Relaxed point defects in CaAl2O4 (Pnma)

Each is one defect in a periodic cell, named by the atoms that it adds and removes. Nearby atoms may have rearranged, and its site needn't be the most stable one. Unless it was free, the lattice is the bulk crystal's, which may come from another functional.

In in place of one Ca atom (Al32Ca15InO64, charge +1), loosely relaxed in r2SCAN:
112
Lattice="-8.907 -5.7335 0 8.907 -5.7335 0 0 -5.7335 10.3142" pbc="T T T"
O 1.016 -6.448 0.194
O 1.016 -3.585 0.194
O 1.051 -9.363 0.256
O -7.857 -6.402 0.257
O 3.773 -6.448 0.746
O 3.774 -3.584 0.746
O 3.71 -9.357 0.753
O -5.197 -6.409 0.754
Al -0.73 -9.313 1.061
Al 8.175 -6.453 1.061
Al -0.724 -6.448 1.055
Al -3.887 -5.015 1.126
Al 5.008 -5.015 1.146
Al -0.724 -3.584 1.055
Al -3.907 -7.89 1.156
Al 5 -7.876 1.156
In 2.171 -10.746 1.6
O -2.632 -9.316 1.579
Ca -6.751 -7.927 1.612
Ca 2.157 -7.844 1.613
O 6.273 -6.451 1.579
O -2.658 -6.447 1.566
Ca 2.158 -5.015 1.609
O -2.657 -3.585 1.567
O -0.19 -10.75 2.215
O -0.233 -7.879 2.221
O -0.235 -5.016 2.22
O -0.232 -2.153 2.221
O -4.683 -7.879 2.929
O 4.225 -7.886 2.929
O -4.725 -5.016 2.91
O 4.225 -5.018 2.933
O 1.828 -12.145 3.493
O 1.828 -9.355 3.495
Ca -2.3 -7.88 3.55
Ca -2.293 -5.015 3.546
Ca -2.303 -10.75 3.555
Ca 6.608 -7.885 3.55
O 1.809 -6.452 3.58
O 1.809 -3.58 3.582
Al 0.542 -10.75 4.015
Al -8.372 -7.899 4.003
Al 0.535 -7.868 4.003
Al 0.549 -5.016 4.016
Al -5.176 -9.318 4.097
Al 3.74 -9.313 4.101
Al -5.167 -6.452 4.101
Al 3.73 -6.449 4.098
O -0.674 -12.183 4.405
O -0.675 -9.317 4.404
O -0.689 -6.447 4.416
O -0.689 -3.585 4.415
O -3.438 -9.313 4.959
O 5.468 -9.32 4.955
O 5.469 -6.453 4.959
O -3.439 -6.445 4.955
O 3.433 -10.749 5.346
O -5.474 -7.875 5.343
O 3.432 -7.891 5.344
O -5.47 -10.749 5.352
O 0.69 -13.612 5.886
O 0.695 -10.75 5.886
O 0.69 -7.887 5.887
O 0.682 -5.016 5.903
Al -3.729 -10.75 6.217
Al 5.18 -10.749 6.219
Al -3.727 -7.883 6.217
Al 5.179 -7.882 6.218
Al -0.546 -12.183 6.298
Al -0.545 -9.316 6.298
Al 8.356 -9.316 6.303
Al -0.551 -6.45 6.303
O -1.808 -13.618 6.732
O -1.807 -10.75 6.727
O -1.807 -7.882 6.732
O -1.81 -5.016 6.742
Ca 2.302 -12.18 6.773
Ca -6.61 -9.313 6.757
Ca 2.302 -9.318 6.774
Ca 2.297 -6.454 6.756
O -4.226 -12.183 7.381
O 4.686 -12.187 7.384
O -4.226 -9.315 7.38
O 4.686 -9.312 7.384
O 0.244 -15.045 8.107
O 0.234 -12.185 8.088
O 0.234 -9.315 8.088
O 0.245 -6.453 8.108
O 2.637 -13.619 8.745
Ca -2.156 -12.184 8.7
O -6.268 -10.75 8.726
O 2.644 -10.749 8.742
Ca -2.157 -9.315 8.7
Ca 6.748 -9.314 8.707
O 2.636 -7.879 8.746
Ca -2.159 -6.451 8.707
Al 0.737 -13.606 9.25
Al -5.012 -12.179 9.16
Al 3.902 -12.183 9.176
Al -8.177 -10.748 9.249
Al 0.726 -10.75 9.249
Al -5.012 -9.321 9.16
Al 3.902 -9.316 9.175
Al 0.736 -7.893 9.25
O -3.781 -13.596 9.595
O -3.776 -10.75 9.571
O 5.141 -10.749 9.576
O -3.782 -7.903 9.595
O -0.994 -13.629 10.115
O -1.019 -10.749 10.113
O 7.9 -10.75 10.12
O -0.995 -7.87 10.115

In in place of one Ca atom (Al32Ca15InO64, charge -1), loosely relaxed in r2SCAN:
112
Lattice="-8.907 -5.7335 0 8.907 -5.7335 0 0 -5.7335 10.3142" pbc="T T T"
O 0.971 -9.282 0.131
O 0.97 -0.742 0.132
O 1.018 -6.452 0.202
O 1.018 -3.573 0.202
O 3.839 -9.282 0.703
O -5.068 -6.478 0.703
O 3.756 -6.451 0.735
O 3.756 -3.575 0.735
Al -0.743 -9.315 1.056
Al -3.896 -7.889 1.129
Al 5.01 -7.87 1.13
Al -0.719 -6.451 1.062
Al 8.164 -6.444 1.056
Al -3.885 -5.013 1.148
Al 4.987 -5.012 1.138
Al -0.719 -3.576 1.061
In 2.172 -10.748 1.554
O -2.665 -9.305 1.567
Ca 2.15 -7.937 1.636
Ca -6.755 -7.82 1.635
O -2.617 -6.451 1.581
O 6.241 -6.455 1.567
Ca 2.155 -5.012 1.611
O -2.617 -3.575 1.581
O -0.37 -10.746 2.242
O -0.224 -7.891 2.228
O -0.22 -5.013 2.227
O -0.223 -2.135 2.228
O -4.688 -7.875 2.941
O 4.217 -7.884 2.941
O 4.217 -5.013 2.934
O -4.57 -5.012 2.978
Ca -2.294 -7.88 3.544
Ca 6.609 -7.878 3.543
Ca -2.3 -10.747 3.551
O 1.815 -6.438 3.594
Ca -2.284 -5.012 3.557
O 1.815 -3.586 3.593
O 1.807 -12.247 3.801
O 1.807 -9.245 3.803
Al 0.582 -10.746 4.005
Al 0.559 -5.012 4.016
Al -5.179 -9.312 4.104
Al 3.737 -9.312 4.114
Al -8.355 -7.881 4.052
Al 0.553 -7.878 4.052
Al -5.171 -6.447 4.112
Al 3.727 -6.447 4.105
O -0.701 -12.188 4.433
O -0.701 -9.305 4.434
O -0.682 -6.447 4.421
O -0.683 -3.577 4.421
O -3.433 -9.317 4.958
O 5.486 -9.3 4.974
O -3.422 -6.459 4.972
O 5.473 -6.441 4.959
O -5.468 -10.745 5.362
O 3.466 -10.747 5.369
O -5.447 -7.9 5.381
O 3.461 -7.859 5.382
O 0.666 -13.63 5.932
O 0.663 -10.746 5.919
O 0.667 -7.862 5.932
O 0.686 -5.012 5.898
Al -3.725 -10.745 6.216
Al 5.184 -10.747 6.219
Al -3.724 -7.882 6.221
Al 5.184 -7.875 6.222
Al -0.557 -12.176 6.304
Al -0.558 -9.316 6.305
Al 8.352 -9.315 6.307
Al -0.554 -6.444 6.308
O -1.82 -13.609 6.743
Ca 2.288 -12.181 6.732
O -1.822 -10.746 6.742
Ca 2.288 -9.311 6.732
O -1.821 -7.883 6.743
O -1.815 -5.012 6.729
Ca -6.613 -9.314 6.772
Ca 2.293 -6.444 6.772
O -4.218 -12.174 7.381
O 4.683 -12.175 7.378
O -4.218 -9.317 7.381
O 4.684 -9.317 7.378
O 0.211 -15.051 8.075
O 0.224 -12.179 8.097
O 0.225 -9.313 8.098
O 0.211 -6.44 8.076
O 2.642 -13.611 8.718
Ca -2.151 -12.178 8.706
O -6.258 -10.745 8.726
O 2.632 -10.746 8.727
Ca -2.152 -9.314 8.706
Ca 6.745 -9.316 8.699
O 2.642 -7.881 8.717
Ca -2.161 -6.442 8.699
Al 0.714 -13.605 9.245
Al -4.986 -12.184 9.154
Al 3.896 -12.179 9.16
Al -8.199 -10.745 9.246
Al -4.986 -9.308 9.154
Al 3.895 -9.313 9.16
Al 0.714 -7.886 9.246
Al 0.727 -10.746 9.261
O -3.757 -13.634 9.546
O -3.757 -7.857 9.548
O -3.749 -10.746 9.559
O 5.128 -10.746 9.57
O -1.038 -13.602 10.116
O -1.01 -10.747 10.12
O 7.871 -10.746 10.11
O -1.038 -7.89 10.117

In in place of one Ca atom (Al32Ca15InO64, charge -2, atomic moments summing to 0.7 μB), loosely relaxed in r2SCAN:
112
Lattice="-8.907 -5.7335 0 8.907 -5.7335 0 0 -5.7335 10.3142" pbc="T T T"
O 0.96 -9.28 0.103
O 0.957 -0.739 0.101
O 1.007 -6.448 0.172
O 1.008 -3.572 0.172
O 3.866 -9.281 0.685
O -5.039 -6.473 0.685
O 3.778 -6.448 0.715
O 3.778 -3.573 0.715
Al -0.729 -9.312 1.049
Al 8.177 -6.442 1.05
Al -3.899 -7.887 1.116
Al 5.007 -7.867 1.117
Al -0.712 -6.448 1.054
Al -3.891 -5.01 1.136
Al 4.982 -5.011 1.124
Al -0.712 -3.572 1.052
In 2.164 -10.745 1.613
O -2.661 -9.302 1.556
O 6.245 -6.453 1.557
O -2.61 -6.448 1.575
Ca 2.152 -5.011 1.632
O -2.61 -3.572 1.575
Ca 2.148 -7.927 1.66
Ca -6.759 -7.823 1.66
O -0.384 -10.744 2.242
O -0.232 -7.886 2.231
O -0.225 -5.009 2.227
O -0.232 -2.134 2.231
O -4.68 -7.875 2.944
O 4.226 -7.878 2.945
O 4.223 -5.01 2.936
O -4.556 -5.009 2.981
Ca -2.304 -10.743 3.537
Ca -2.298 -7.879 3.53
Ca 6.608 -7.873 3.53
Ca -2.286 -5.01 3.543
O 1.809 -6.435 3.636
O 1.809 -3.584 3.636
O 1.8 -12.246 3.869
O 1.8 -9.241 3.869
Al 0.583 -10.743 4.01
Al 0.557 -5.01 4.019
Al -5.182 -9.309 4.104
Al 3.73 -9.309 4.106
Al -8.356 -7.88 4.056
Al 0.55 -7.873 4.056
Al -5.175 -6.443 4.105
Al 3.724 -6.444 4.103
O -0.708 -12.185 4.434
O -0.708 -9.302 4.434
O -0.69 -6.444 4.421
O -0.69 -3.575 4.419
O -3.431 -9.315 4.956
O 5.485 -9.295 4.968
O -3.421 -6.457 4.967
O 5.476 -6.437 4.956
O -5.463 -10.743 5.363
O 3.473 -10.743 5.368
O -5.441 -7.898 5.382
O 3.466 -7.854 5.382
O 0.654 -13.629 5.936
O 0.65 -10.743 5.923
O 0.654 -7.857 5.936
O 0.675 -5.01 5.898
Al -3.725 -10.742 6.21
Al 5.184 -10.743 6.21
Al -3.724 -7.879 6.215
Al 5.184 -7.873 6.215
Al -0.563 -12.174 6.301
Al -0.564 -9.312 6.301
Al 8.346 -9.313 6.303
Al -0.559 -6.44 6.304
O -1.827 -13.607 6.74
Ca 2.283 -12.179 6.72
O -1.827 -10.744 6.74
Ca 2.284 -9.308 6.721
O -1.827 -7.879 6.741
O -1.821 -5.01 6.726
Ca -6.617 -9.313 6.768
Ca 2.29 -6.44 6.768
O -4.215 -12.171 7.374
O 4.685 -12.171 7.37
O -4.216 -9.314 7.373
O 4.686 -9.314 7.37
O 0.202 -15.048 8.063
O 0.216 -12.177 8.088
O 0.216 -9.31 8.087
O 0.202 -6.436 8.066
O 2.646 -13.607 8.7
Ca -2.15 -12.175 8.704
O -6.255 -10.743 8.713
O 2.635 -10.743 8.708
Ca -2.151 -9.313 8.703
Ca 6.749 -9.312 8.698
O 2.645 -7.88 8.7
Ca -2.159 -6.44 8.698
Al 0.715 -13.603 9.243
Al -4.985 -12.18 9.15
Al 3.897 -12.176 9.153
Al -8.197 -10.741 9.244
Al -4.985 -9.306 9.15
Al 3.897 -9.31 9.153
Al 0.715 -7.885 9.243
Al 0.73 -10.743 9.258
O -3.751 -13.633 9.528
O -3.741 -10.743 9.539
O -3.75 -7.854 9.528
O 5.135 -10.743 9.551
O -1.045 -13.599 10.113
O -1.015 -10.744 10.115
O 7.863 -10.744 10.106
O -1.046 -7.888 10.113

In in place of one Ca atom (Al32Ca15InO64, atomic moments summing to 0.9 μB), loosely relaxed in r2SCAN:
112
Lattice="-8.907 -5.7335 0 8.907 -5.7335 0 0 -5.7335 10.3142" pbc="T T T"
O 1.01 -9.316 0.177
O 1.018 -6.45 0.195
O -7.898 -6.443 0.178
O 1.018 -3.577 0.195
O 3.781 -9.314 0.717
O 3.762 -6.45 0.736
O -5.127 -6.447 0.718
O 3.762 -3.578 0.736
Al -0.739 -9.313 1.052
Al -3.903 -7.889 1.137
Al 5.003 -7.873 1.137
Al -0.72 -6.449 1.055
Al 8.168 -6.448 1.053
Al -3.877 -5.013 1.131
Al 4.996 -5.013 1.138
Al -0.72 -3.579 1.054
In 2.186 -10.746 1.519
O -2.649 -9.31 1.568
Ca -6.756 -7.877 1.627
Ca 2.151 -7.888 1.627
O 6.257 -6.452 1.568
O -2.636 -6.45 1.567
Ca 2.155 -5.013 1.608
O -2.635 -3.578 1.567
O -0.279 -10.747 2.223
O -0.229 -7.886 2.22
O -0.229 -5.014 2.22
O -0.229 -2.142 2.22
O -4.686 -7.876 2.93
O 4.22 -7.885 2.93
O -4.647 -5.014 2.939
O 4.222 -5.014 2.929
Ca -2.297 -10.747 3.545
Ca -2.296 -7.881 3.543
Ca 6.61 -7.88 3.543
Ca -2.292 -5.014 3.547
O 1.812 -6.444 3.584
O 1.813 -3.584 3.584
O 1.809 -12.207 3.66
O 1.809 -9.287 3.663
Al 0.562 -10.747 4.008
Al -8.361 -7.884 4.024
Al 0.546 -7.877 4.025
Al 0.553 -5.014 4.011
Al -5.178 -9.315 4.097
Al 3.732 -9.312 4.104
Al -5.175 -6.449 4.104
Al 3.729 -6.447 4.097
O -0.69 -12.183 4.417
O -0.691 -9.313 4.417
O -0.686 -6.447 4.414
O -0.686 -3.58 4.413
O -3.435 -9.315 4.953
O 5.475 -9.31 4.958
O -3.432 -6.451 4.958
O 5.472 -6.446 4.953
O -5.469 -10.747 5.354
O 3.448 -10.747 5.356
O -5.462 -7.887 5.36
O 3.445 -7.874 5.36
O 0.678 -13.62 5.906
O 0.679 -10.748 5.9
O 0.677 -7.875 5.906
O 0.683 -5.014 5.895
Al -3.726 -10.747 6.21
Al 5.18 -10.747 6.214
Al -3.726 -7.881 6.213
Al 5.181 -7.879 6.213
Al -0.552 -12.178 6.297
Al -0.552 -9.317 6.297
Al 8.353 -9.314 6.299
Al -0.553 -6.447 6.3
O -1.815 -13.612 6.733
O -1.816 -10.747 6.733
O -1.815 -7.882 6.734
O -1.814 -5.014 6.73
Ca 2.294 -12.18 6.752
Ca -6.613 -9.314 6.759
Ca 2.294 -9.314 6.751
Ca 2.294 -6.448 6.759
O -4.221 -12.179 7.375
O 4.684 -12.18 7.377
O -4.221 -9.315 7.374
O 4.684 -9.314 7.377
O 0.225 -15.046 8.083
O 0.23 -12.182 8.091
O 0.229 -9.313 8.09
O 0.225 -6.446 8.085
O 2.641 -13.615 8.725
Ca -2.152 -12.181 8.699
O -6.263 -10.747 8.723
O 2.638 -10.746 8.731
Ca -2.152 -9.314 8.699
Ca 6.745 -9.313 8.697
O 2.64 -7.879 8.726
Ca -2.162 -6.447 8.697
Al -4.995 -12.182 9.147
Al -4.995 -9.313 9.146
Al 0.727 -13.609 9.246
Al 3.899 -12.181 9.164
Al -8.195 -10.746 9.233
Al 3.899 -9.314 9.164
Al 0.726 -7.887 9.245
Al 0.727 -10.747 9.251
O -3.768 -13.615 9.565
O -3.759 -10.747 9.559
O 5.134 -10.747 9.569
O -3.768 -7.878 9.564
O -1.017 -13.615 10.111
O -1.013 -10.748 10.112
O 7.883 -10.748 10.108
O -1.017 -7.88 10.111
